Relaxed structures: Pmmn Ag3Sn(001) on R3c LiNbO3(11-20)

3 cells of Ag3Sn(001) on 2 of LiNbO3(11-20), with [1-10] along [2-201]; the film is strained by −2.0% and −3.3% in the plane and +3.6% along its normal. The learned potential PET-MAD placed the film on the substrate, for up to three pairs of terminations. DFT then relaxed up to 6 Å on each side of the interface, with the rest of the substrate held and the rest of the film rigid, and the same atoms of each slab alone.

The interface (54 Ag, 32 Li, 32 Nb, 96 O and 18 Sn atoms), relaxed in r2SCAN+rVV10:
232
Lattice="0.6924 7.4553 0 -10.9407 0 0 0 0 50.4" pbc="T T F"
O -6.196 6.531 7.084
O -0.726 6.531 7.084
O -8.473 2.186 7.21
O -3.003 2.186 7.21
O -10.359 4.113 7.317
O -4.888 4.113 7.317
Li -8.11 0.301 7.826
Li -2.639 0.301 7.826
Li -7.414 3.794 7.852
Li -1.944 3.794 7.852
Nb -10.286 5.929 7.997
Nb -4.816 5.929 7.997
Nb -10.018 2.321 8.125
Nb -4.548 2.321 8.125
O -10.21 0.363 8.155
O -4.74 0.363 8.155
O -8.235 5.439 8.846
O -2.764 5.439 8.846
O -6.423 2.683 9.057
O -0.952 2.683 9.057
O -9.235 2.798 9.75
O -3.764 2.798 9.75
O -5.487 5.618 9.695
O -0.017 5.618 9.695
O -7.661 0.341 9.881
O -2.19 0.341 9.881
Nb -7.44 5.818 10.484
Nb -1.97 5.818 10.484
Nb -7.544 2.082 10.563
Nb -2.074 2.082 10.563
Li -5.211 3.826 10.643
Li 0.259 3.826 10.643
Li -4.908 7.361 10.717
Li 0.563 7.361 10.717
O -7.237 4.102 11.225
O -1.767 4.102 11.225
O -5.798 1.732 11.493
O -0.328 1.732 11.493
O -8.825 6.504 11.533
O -3.355 6.504 11.533
O -6.039 6.462 12.141
O -0.569 6.462 12.141
O -8.508 1.812 12.217
O -3.038 1.812 12.217
O -9.959 4.075 12.471
O -4.489 4.075 12.471
Li -8.202 0.002 13.135
Li -2.732 0.002 13.135
Nb -10.393 2.104 13.135
Nb -4.922 2.104 13.135
Li -7.856 3.73 13.135
Li -2.385 3.73 13.135
Nb -10.046 5.832 13.135
Nb -4.576 5.832 13.135
O -10.306 0.347 13.798
O -4.835 0.347 13.798
O -8.149 5.518 14.037
O -2.679 5.518 14.037
O -6.381 2.759 14.125
O -0.91 2.759 14.125
O -9.116 2.759 14.701
O -3.646 2.759 14.701
O -5.414 5.518 14.788
O 0.056 5.518 14.788
O -7.571 0.347 15.027
O -2.1 0.347 15.027
Li -10.937 0.002 15.691
Li -5.467 0.002 15.691
Nb -7.657 2.104 15.691
Nb -2.187 2.104 15.691
Li -10.591 3.73 15.691
Li -5.12 3.73 15.691
Nb -7.311 5.832 15.691
Nb -1.841 5.832 15.691
O -7.224 4.075 16.355
O -1.754 4.075 16.355
O -5.761 1.791 16.594
O -0.29 1.791 16.594
O -8.77 6.486 16.681
O -3.299 6.486 16.681
O -8.496 1.791 17.345
O -3.025 1.791 17.345
O -6.035 6.486 17.257
O -0.564 6.486 17.257
O -9.959 4.075 17.584
O -4.489 4.075 17.584
Li -8.202 0.002 18.247
Li -2.732 0.002 18.247
Nb -10.393 2.104 18.247
Nb -4.922 2.104 18.247
Li -7.856 3.73 18.247
Li -2.385 3.73 18.247
Nb -10.046 5.832 18.247
Nb -4.576 5.832 18.247
O -10.306 0.347 18.911
O -4.835 0.347 18.911
O -8.149 5.518 19.15
O -2.679 5.518 19.15
O -6.381 2.759 19.237
O -0.91 2.759 19.237
O -9.116 2.759 19.813
O -3.646 2.759 19.813
O -5.414 5.518 19.901
O 0.056 5.518 19.901
O -7.571 0.347 20.14
O -2.1 0.347 20.14
Li -10.937 0.002 20.803
Li -5.467 0.002 20.803
Nb -7.657 2.104 20.803
Nb -2.187 2.104 20.803
Li -10.591 3.73 20.803
Li -5.12 3.73 20.803
Nb -7.311 5.832 20.803
Nb -1.841 5.832 20.803
O -7.224 4.075 21.467
O -1.754 4.075 21.467
O -5.78 1.809 21.749
O -0.3 1.796 21.742
O -8.784 6.448 21.807
O -3.321 6.448 21.804
O -6.076 6.496 22.392
O -0.612 6.49 22.403
O -8.52 1.779 22.484
O -3.036 1.764 22.481
O -4.518 4.074 22.747
O -9.99 4.069 22.761
Li -7.899 3.776 23.247
Li -2.43 3.785 23.265
Li -7.57 7.43 23.331
Li -2.101 7.417 23.348
Nb -10.296 2.114 23.355
Nb -4.795 2.117 23.371
Nb -10.127 5.857 23.435
Nb -4.634 5.867 23.399
O -10.331 0.321 24.043
O -4.857 0.31 24.033
O -1.046 2.748 24.244
O -8.177 5.467 24.208
O -2.703 5.465 24.214
O -6.506 2.726 24.257
O -9.221 2.669 25.082
O -3.772 2.679 25.056
O -5.44 5.518 25.094
O 0.056 5.509 25.116
O -7.602 0.294 25.378
O -2.143 0.291 25.412
Nb -7.444 2.191 25.758
Nb -1.93 2.179 25.786
Nb -7.387 5.825 25.815
Nb -1.985 5.859 25.86
Li -10.787 0.108 25.988
Li -5.389 0.087 25.95
Li -10.471 3.684 26.231
Li -5.012 3.758 26.159
O -7.228 4.076 26.572
O -1.808 4.079 26.654
O -0.415 1.824 26.754
O -3.408 6.418 26.78
O -5.962 1.752 26.879
O -8.772 6.442 26.879
Sn -5.742 1.598 28.999
Sn -8.918 6.546 29.039
Ag -0.244 1.569 29.074
Ag -7.331 4.071 29.106
Sn -1.863 4.064 29.056
Ag -3.468 6.565 29.108
Ag -8.457 1.57 29.802
Ag -3.01 1.601 29.767
Ag -10.068 4.079 29.804
Ag -4.592 4.056 29.809
Ag -0.709 6.536 29.768
Ag -6.201 6.58 29.802
Ag -4.939 0.335 31.61
Ag -10.408 0.355 31.607
Ag -6.526 2.83 31.611
Ag -1.058 2.812 31.596
Ag -8.127 5.307 31.627
Ag -2.652 5.325 31.61
Ag 0.078 5.313 32.449
Ag -7.672 0.344 32.465
Sn -2.202 0.344 32.462
Sn -9.264 2.826 32.48
Ag -3.788 2.827 32.452
Sn -5.388 5.313 32.473
Sn -5.733 1.587 34.244
Sn -1.855 4.072 34.244
Sn -8.918 6.557 34.244
Ag -0.263 1.587 34.316
Ag -7.326 4.072 34.316
Ag -3.448 6.557 34.316
Ag -8.466 1.587 35.207
Ag -3.001 1.588 35.207
Ag -10.064 4.073 35.207
Ag -4.589 4.072 35.207
Ag -6.186 6.558 35.207
Ag -0.711 6.557 35.207
Ag -10.409 0.344 36.911
Ag -4.934 0.342 36.91
Ag -6.531 2.829 36.911
Ag -1.056 2.827 36.91
Ag -8.12 5.312 36.91
Ag -2.653 5.314 36.911
Ag -7.673 0.343 37.801
Ag -3.795 2.829 37.801
Ag 0.083 5.314 37.801
Sn -2.201 0.343 37.875
Sn -9.264 2.828 37.875
Sn -5.387 5.313 37.875
Sn -5.733 1.584 39.568
Sn -1.855 4.069 39.568
Sn -8.918 6.554 39.568
Ag -0.264 1.583 39.673
Ag -7.327 4.068 39.673
Ag -3.449 6.554 39.673
Ag -8.476 1.599 40.534
Ag -2.988 1.57 40.536
Ag -10.051 4.055 40.536
Ag -4.599 4.084 40.534
Ag -6.173 6.54 40.536
Ag -0.721 6.569 40.534
Ag -4.92 0.316 42.276
Ag -10.418 0.364 42.274
Ag -6.541 2.849 42.274
Ag -1.042 2.801 42.276
Ag -8.105 5.286 42.276
Ag -2.663 5.334 42.274
Ag -7.671 0.339 43.011
Ag -3.793 2.824 43.011
Ag 0.084 5.309 43.011
Sn -2.201 0.343 43.24
Sn -9.264 2.828 43.24
Sn -5.386 5.313 43.24

The strained slab of Pmmn Ag3Sn(001) alone (54 Ag and 18 Sn atoms), relaxed in r2SCAN+rVV10:
72
Lattice="0.6924 7.4553 0 -10.9407 0 0 0 0 28" pbc="T T F"
Sn -5.723 1.601 6.794
Sn -1.845 4.086 6.793
Sn -8.908 6.571 6.794
Ag -0.252 1.6 7.07
Ag -7.316 4.086 7.07
Ag -3.437 6.571 7.07
Ag -8.446 1.572 7.798
Ag -3 1.63 7.796
Ag -10.062 4.115 7.797
Ag -4.569 4.058 7.796
Ag -0.691 6.542 7.799
Ag -6.184 6.6 7.796
Ag -10.381 0.342 9.516
Ag -4.942 0.375 9.514
Ag -6.503 2.827 9.513
Ag -1.064 2.86 9.514
Ag -8.127 5.346 9.513
Ag -2.626 5.311 9.513
Ag -7.661 0.359 10.405
Sn -2.191 0.358 10.443
Sn -9.254 2.844 10.443
Ag -3.784 2.843 10.404
Sn -5.376 5.328 10.443
Ag 0.094 5.328 10.405
Sn -5.721 1.6 12.185
Sn -1.844 4.085 12.185
Sn -8.907 6.57 12.185
Ag -0.251 1.6 12.257
Ag -7.314 4.085 12.257
Ag -3.437 6.57 12.257
Ag -8.455 1.6 13.148
Ag -2.989 1.601 13.148
Ag -10.052 4.086 13.148
Ag -4.577 4.085 13.148
Ag -6.174 6.571 13.148
Ag -0.699 6.57 13.148
Ag -10.397 0.357 14.851
Ag -4.923 0.355 14.851
Ag -6.519 2.842 14.851
Ag -1.045 2.84 14.851
Ag -8.108 5.325 14.851
Ag -2.642 5.327 14.851
Ag -7.661 0.356 15.742
Ag -3.783 2.841 15.742
Ag 0.094 5.327 15.742
Sn -2.19 0.356 15.816
Sn -9.253 2.841 15.816
Sn -5.375 5.327 15.816
Sn -5.721 1.597 17.508
Sn -1.844 4.082 17.508
Sn -8.907 6.567 17.508
Ag -0.252 1.596 17.614
Ag -7.315 4.082 17.614
Ag -3.437 6.567 17.614
Ag -8.465 1.612 18.475
Ag -2.976 1.583 18.477
Ag -10.039 4.068 18.477
Ag -4.587 4.097 18.475
Ag -6.162 6.553 18.477
Ag -0.709 6.582 18.475
Ag -4.909 0.329 20.217
Ag -10.407 0.377 20.215
Ag -1.031 2.814 20.217
Ag -6.529 2.862 20.215
Ag -8.094 5.299 20.217
Ag -2.652 5.347 20.215
Ag -7.659 0.352 20.951
Ag -3.781 2.837 20.951
Ag 0.096 5.322 20.951
Sn -2.189 0.356 21.181
Sn -9.252 2.841 21.181
Sn -5.375 5.326 21.181

The interface (54 Ag, 32 Li, 32 Nb, 96 O and 18 Sn atoms), relaxed in r2SCAN+rVV10:
232
Lattice="0.6924 7.4553 0 -10.9407 0 0 0 0 50.4" pbc="T T F"
O -6.306 2.167 6.787
O -0.836 2.167 6.787
O -6.126 6.324 7.443
O -0.656 6.324 7.443
O -9.758 4.056 7.672
O -4.288 4.056 7.672
Nb -10.643 2.277 8.08
Nb -5.172 2.277 8.08
O -10.072 0.359 8.276
O -4.601 0.359 8.276
Nb -10.145 5.881 8.321
Nb -4.675 5.881 8.321
Li -7.466 7.313 8.413
Li -1.996 7.313 8.413
Li -7.951 3.81 8.532
Li -2.48 3.81 8.532
O -8.115 5.597 9.263
O -2.645 5.597 9.263
O -6.381 2.819 9.393
O -0.911 2.819 9.393
O -9.077 2.665 9.85
O -3.607 2.665 9.85
O -5.37 5.579 10.016
O 0.1 5.579 10.016
O -7.497 0.346 10.239
O -2.026 0.346 10.239
Nb -7.687 2.105 10.913
Nb -2.216 2.105 10.913
Li -10.578 3.649 10.864
Li -5.108 3.649 10.864
Nb -7.327 5.847 10.927
Nb -1.856 5.847 10.927
Li -4.879 7.437 11.075
Li 0.591 7.437 11.075
O -7.246 4.085 11.566
O -1.776 4.085 11.566
O -5.74 1.8 11.824
O -0.269 1.8 11.824
O -8.776 6.519 11.91
O -3.305 6.519 11.91
O -6.029 6.498 12.488
O -0.559 6.498 12.488
O -8.493 1.79 12.574
O -3.023 1.79 12.574
O -9.959 4.075 12.817
O -4.489 4.075 12.817
Li -8.202 0.002 13.481
Li -2.732 0.002 13.481
Nb -10.393 2.104 13.481
Nb -4.922 2.104 13.481
Li -7.856 3.73 13.481
Li -2.385 3.73 13.481
Nb -10.046 5.832 13.481
Nb -4.576 5.832 13.481
O -10.306 0.347 14.144
O -4.835 0.347 14.144
O -8.149 5.518 14.383
O -2.679 5.518 14.383
O -6.381 2.759 14.471
O -0.91 2.759 14.471
O -9.116 2.759 15.047
O -3.646 2.759 15.047
O -5.414 5.518 15.134
O 0.056 5.518 15.134
O -7.571 0.347 15.373
O -2.1 0.347 15.373
Li -10.937 0.002 16.037
Li -5.467 0.002 16.037
Nb -7.657 2.104 16.037
Nb -2.187 2.104 16.037
Li -10.591 3.73 16.037
Li -5.12 3.73 16.037
Nb -7.311 5.832 16.037
Nb -1.841 5.832 16.037
O -7.224 4.075 16.701
O -1.754 4.075 16.701
O -5.761 1.791 16.94
O -0.29 1.791 16.94
O -8.77 6.486 17.027
O -3.299 6.486 17.027
O -6.035 6.486 17.603
O -0.564 6.486 17.603
O -8.496 1.791 17.691
O -3.025 1.791 17.691
O -9.959 4.075 17.93
O -4.489 4.075 17.93
Li -8.202 0.002 18.593
Li -2.732 0.002 18.593
Nb -10.393 2.104 18.593
Nb -4.922 2.104 18.593
Li -7.856 3.73 18.593
Li -2.385 3.73 18.593
Nb -10.046 5.832 18.593
Nb -4.576 5.832 18.593
O -10.306 0.347 19.257
O -4.835 0.347 19.257
O -8.149 5.518 19.496
O -2.679 5.518 19.496
O -6.381 2.759 19.583
O -0.91 2.759 19.583
O -9.116 2.759 20.159
O -3.646 2.759 20.159
O -5.414 5.518 20.247
O 0.056 5.518 20.247
O -7.571 0.347 20.486
O -2.1 0.347 20.486
Li -10.937 0.002 21.149
Li -5.467 0.002 21.149
Nb -7.657 2.104 21.149
Nb -2.187 2.104 21.149
Li -10.591 3.73 21.149
Li -5.12 3.73 21.149
Nb -7.311 5.832 21.149
Nb -1.841 5.832 21.149
O -7.224 4.075 21.813
O -1.754 4.075 21.813
O -5.781 1.777 22.107
O -0.295 1.814 22.092
O -3.322 6.449 22.134
O -8.774 6.496 22.139
O -6.053 6.479 22.737
O -0.582 6.521 22.726
O -8.488 1.741 22.786
O -2.994 1.846 22.848
O -10.007 4.103 23
O -4.536 4.043 23.143
Li -2.393 3.695 23.602
Li -7.581 7.422 23.597
Li -2.707 0.074 23.677
Nb -10.291 2.113 23.711
Nb -10.061 5.84 23.678
Nb -4.6 5.846 23.74
Nb -4.963 2.096 23.775
Li -7.75 3.69 23.788
O -10.213 0.35 24.381
O -4.764 0.291 24.378
O -2.666 5.4 24.524
O -8.1 5.574 24.571
O -6.37 2.622 24.822
O -0.782 2.69 24.873
O -8.988 2.877 25.081
O 0.157 5.536 25.386
O -5.418 5.577 25.424
O -3.793 2.654 25.542
O -1.922 0.286 25.617
Nb -1.882 5.858 26.124
O -7.433 0.35 26.179
Nb -2.134 2.146 26.239
Nb -7.404 5.888 26.243
Li -10.176 7.342 26.162
Li -5.277 3.741 26.268
Li -10.503 3.77 26.283
Li -4.733 7.425 26.277
Nb -7.932 2.21 26.56
O -7.209 4.1 26.925
O -1.572 4.122 26.941
O -3.248 6.493 27.076
O -8.863 6.414 27.213
O -9.461 2.101 27.45
O -1.962 1.639 27.924
Sn -5.725 1.8 28.992
Sn -1.749 4.302 29.45
Sn -8.866 6.675 29.444
Ag -3.4 6.753 29.418
Ag -0.12 1.747 29.496
Ag -7.259 4.251 29.524
Ag -4.515 4.197 30.135
Ag -6.111 6.761 30.135
Ag -8.318 1.707 30.245
Ag -3.023 1.804 30.248
Ag -9.995 4.245 30.284
Ag -0.642 6.731 30.255
Ag -4.924 0.535 31.859
Ag -6.407 2.962 31.902
Ag -10.329 0.534 32.014
Ag -1.015 2.986 31.974
Ag -8.039 5.467 32.037
Ag -2.637 5.521 31.991
Sn -2.156 0.523 32.85
Ag -7.594 0.503 32.853
Sn -9.183 2.99 32.882
Ag -3.731 3.005 32.857
Sn -5.325 5.481 32.87
Ag 0.129 5.485 32.853
Sn -5.667 1.752 34.619
Sn -1.789 4.238 34.619
Sn -8.852 6.723 34.619
Ag -0.197 1.753 34.691
Ag -7.26 4.238 34.691
Ag -3.382 6.723 34.691
Ag -8.4 1.753 35.582
Ag -2.934 1.754 35.582
Ag -9.997 4.239 35.582
Ag -4.522 4.238 35.582
Ag -6.119 6.724 35.582
Ag -0.644 6.723 35.582
Ag -10.342 0.51 37.285
Ag -4.868 0.508 37.285
Ag -6.465 2.995 37.285
Ag -0.99 2.993 37.285
Ag -8.053 5.478 37.285
Ag -2.587 5.48 37.285
Ag -7.606 0.509 38.175
Sn -2.135 0.509 38.25
Sn -9.198 2.994 38.25
Ag -3.729 2.994 38.175
Sn -5.32 5.479 38.25
Ag 0.149 5.479 38.175
Sn -5.666 1.75 39.942
Sn -1.789 4.235 39.942
Sn -8.852 6.72 39.942
Ag -0.197 1.749 40.048
Ag -7.26 4.234 40.048
Ag -3.383 6.719 40.048
Ag -2.921 1.735 40.911
Ag -8.41 1.765 40.909
Ag -9.984 4.221 40.911
Ag -4.532 4.25 40.909
Ag -6.107 6.706 40.911
Ag -0.655 6.735 40.909
Ag -10.352 0.53 42.649
Ag -6.474 3.015 42.649
Ag -2.597 5.5 42.649
Ag -4.854 0.482 42.651
Ag -0.976 2.967 42.651
Ag -8.039 5.452 42.651
Ag -7.604 0.505 43.385
Ag -3.727 2.99 43.385
Ag 0.151 5.475 43.385
Sn -2.135 0.509 43.615
Sn -9.197 2.994 43.615
Sn -5.32 5.479 43.615
